Relaxed surfaces of FeCo4Al (C2/m)

Miller indices refer to the conventional cell with roughly a = 9.0 Å, b = 2.9 Å, c = 5.6 Å, beta = 108.2°. A slab's termination, or an adsorbate's site, needn't be the most stable one. Unless it was free, the lattice is the bulk crystal's, which may come from another functional.

A (310) slab (5 Al, 20 Co and 5 Fe atoms, net moment 44.9 μB), relaxed in RPBE:
30
Lattice="5.6428 0 0 1.4066 6.1413 0 0 0 22.3424" pbc="T T F"
Al 4.227 4.21 6.857
Fe 1.414 4.195 7.014
Co 1.393 0.144 7.208
Co 4.25 0.13 7.2
Co 2.822 2.13 7.186
Co 5.646 2.124 7.174
Co 2.792 4.06 9.04
Co 5.677 4.054 9.023
Co 1.391 2.032 9.125
Co 4.252 2.041 9.127
Fe 1.405 6.119 9.157
Al 4.232 6.101 9.194
Co 1.373 4.101 11.089
Co 4.259 4.112 11.09
Al 2.821 2.06 11.171
Fe 5.643 2.06 11.171
Co 1.384 0.009 11.253
Co 4.269 0.02 11.253
Al 2.818 4.161 13.149
Co 1.391 2.079 13.215
Co 4.252 2.089 13.218
Fe 5.645 4.143 13.186
Co 2.851 0.06 13.302
Co 5.609 0.067 13.32
Co 1.393 3.991 15.142
Co 4.249 3.976 15.134
Co 2.821 1.991 15.156
Co 5.639 1.996 15.168
Fe 5.635 6.067 15.329
Al 2.823 6.052 15.486

A (310) slab with O added as an adsorbate (10 Al, 40 Co, 10 Fe and 1 O atoms, net moment 89.1 μB), relaxed in RPBE with the first 36 atoms held:
61
Lattice="-4.2362 6.1413 0 -7.0494 -6.1413 0 0 0 22.3424" pbc="T T F"
Al -8.465 -1.932 5.607
Al -2.823 -1.932 5.607
Fe -5.635 -1.947 5.764
Fe -4.228 4.195 5.764
Co -7.046 -4.017 5.924
Co -8.464 2.13 5.936
Co -5.639 2.124 5.924
Co -2.821 2.13 5.936
Co -9.892 0.144 5.958
Co -7.036 0.13 5.95
Co -4.249 0.144 5.958
Co -1.393 0.13 5.95
Co -7.016 -2.088 7.773
Co -4.258 -2.081 7.79
Co -5.609 4.054 7.773
Co -2.851 4.06 7.79
Co -8.44 -4.1 7.877
Co -5.659 -4.109 7.875
Al -8.46 -0.04 7.944
Fe -5.645 -0.022 7.907
Al -2.818 -0.04 7.944
Co -7.034 2.041 7.877
Co -4.252 2.032 7.875
Fe -4.238 6.119 7.907
Co -8.434 -2.029 9.84
Co -5.676 -2.04 9.839
Co -2.791 -2.029 9.84
Co -4.269 4.101 9.839
Fe -7.049 -4.081 9.921
Al -8.464 2.06 9.921
Fe -5.643 2.06 9.921
Al -2.821 2.06 9.921
Co -9.902 0.009 10.003
Co -7.016 0.02 10.003
Co -4.259 0.009 10.003
Co -1.373 0.02 10.003
Co -8.431 -4.049 11.943
Al -9.87 -1.982 11.893
Fe -7.046 -1.993 11.926
Al -4.224 -1.986 11.892
Fe -5.645 4.142 11.928
Co -5.656 -4.066 11.956
Co -7.015 2.079 11.987
Co -4.271 2.082 11.985
Co -7.086 -6.077 12.06
Co -8.428 0.052 12.055
Co -5.677 0.056 12.069
Co -2.808 0.072 12.072
Co -7.073 -4.166 13.909
Co -5.654 -2.211 13.853
Co -2.799 -2.163 13.872
Co -8.426 -2.143 13.872
Co -8.479 1.979 13.892
Co -2.774 1.998 13.882
Co -4.242 3.985 13.87
Co -5.628 2.028 14.013
Fe -1.41 -0.088 14.085
Al -9.876 -0.099 14.22
Fe -7.084 -0.077 14.156
Al -4.136 -0.122 14.337
O -5.592 0.481 15.242

A (310) slab with O added as an adsorbate (10 Al, 40 Co, 10 Fe and 1 O atoms, net moment 88.9 μB), relaxed in RPBE with the first 36 atoms held:
61
Lattice="-4.2362 6.1413 0 -7.0494 -6.1413 0 0 0 22.3424" pbc="T T F"
Al -8.465 -1.932 5.607
Al -2.823 -1.932 5.607
Fe -5.635 -1.947 5.764
Fe -4.228 4.195 5.764
Co -7.046 -4.017 5.924
Co -8.464 2.13 5.936
Co -5.639 2.124 5.924
Co -2.821 2.13 5.936
Co -9.892 0.144 5.958
Co -7.036 0.13 5.95
Co -4.249 0.144 5.958
Co -1.393 0.13 5.95
Co -7.016 -2.088 7.773
Co -4.258 -2.081 7.79
Co -5.609 4.054 7.773
Co -2.851 4.06 7.79
Co -8.44 -4.1 7.877
Co -5.659 -4.109 7.875
Al -8.46 -0.04 7.944
Fe -5.645 -0.022 7.907
Al -2.818 -0.04 7.944
Co -7.034 2.041 7.877
Co -4.252 2.032 7.875
Fe -4.238 6.119 7.907
Co -8.434 -2.029 9.84
Co -5.676 -2.04 9.839
Co -2.791 -2.029 9.84
Co -4.269 4.101 9.839
Fe -7.049 -4.081 9.921
Al -8.464 2.06 9.921
Fe -5.643 2.06 9.921
Al -2.821 2.06 9.921
Co -9.902 0.009 10.003
Co -7.016 0.02 10.003
Co -4.259 0.009 10.003
Co -1.373 0.02 10.003
Al -9.873 -1.967 11.881
Al -4.248 -1.983 11.924
Co -7.034 2.095 11.944
Co -4.246 2.09 11.946
Fe -5.636 4.151 11.919
Co -5.655 -4.066 11.968
Co -8.444 -4.044 11.956
Fe -7.031 -1.995 11.958
Co -7.092 -6.069 12.06
Co -8.416 0.059 12.053
Co -5.674 0.081 12.081
Co -2.811 0.059 12.075
Co -7.074 -4.135 13.904
Co -8.487 -2.161 13.861
Co -2.753 -2.147 13.86
Co -8.428 1.994 13.889
Co -5.623 2.04 13.867
Co -2.826 1.99 13.906
Co -4.233 4.015 13.879
Co -5.661 -2.189 13.98
Fe -1.408 -0.065 14.082
Al -9.872 -0.063 14.21
Fe -7.08 -0.081 14.169
Al -4.149 -0.068 14.351
O -5.605 -0.691 15.246

A (310) slab (10 Al, 40 Co and 10 Fe atoms, net moment 88.7 μB), relaxed in RPBE with the first 36 atoms held:
60
Lattice="-4.2362 6.1413 0 -7.0494 -6.1413 0 0 0 22.3424" pbc="T T F"
Al -8.465 -1.932 5.607
Al -2.823 -1.932 5.607
Fe -5.635 -1.947 5.764
Fe -4.228 4.195 5.764
Co -7.046 -4.017 5.924
Co -8.464 2.13 5.936
Co -5.639 2.124 5.924
Co -2.821 2.13 5.936
Co -9.892 0.144 5.958
Co -7.036 0.13 5.95
Co -4.249 0.144 5.958
Co -1.393 0.13 5.95
Co -7.016 -2.088 7.773
Co -4.258 -2.081 7.79
Co -5.609 4.054 7.773
Co -2.851 4.06 7.79
Co -8.44 -4.1 7.877
Co -5.659 -4.109 7.875
Al -8.46 -0.04 7.944
Fe -5.645 -0.022 7.907
Al -2.818 -0.04 7.944
Co -7.034 2.041 7.877
Co -4.252 2.032 7.875
Fe -4.238 6.119 7.907
Co -8.434 -2.029 9.84
Co -5.676 -2.04 9.839
Co -2.791 -2.029 9.84
Co -4.269 4.101 9.839
Fe -7.049 -4.081 9.921
Al -8.464 2.06 9.921
Fe -5.643 2.06 9.921
Al -2.821 2.06 9.921
Co -9.902 0.009 10.003
Co -7.016 0.02 10.003
Co -4.259 0.009 10.003
Co -1.373 0.02 10.003
Al -9.874 -1.976 11.898
Fe -7.048 -1.995 11.935
Al -4.231 -1.976 11.899
Fe -5.641 4.147 11.935
Co -5.659 -4.055 11.964
Co -8.441 -4.047 11.966
Co -7.034 2.094 11.966
Co -4.252 2.086 11.962
Co -7.084 -6.071 12.073
Co -8.434 0.063 12.056
Co -5.677 0.07 12.071
Co -2.792 0.064 12.056
Co -7.053 -4.138 13.918
Co -8.442 -2.156 13.882
Co -2.8 -2.154 13.882
Co -5.657 -2.138 13.892
Co -8.465 2 13.907
Co -5.645 2.003 13.915
Co -2.823 1.997 13.907
Co -4.248 4.001 13.891
Fe -7.06 -0.065 14.075
Fe -1.416 -0.065 14.078
Al -9.869 -0.08 14.236
Al -4.227 -0.081 14.237
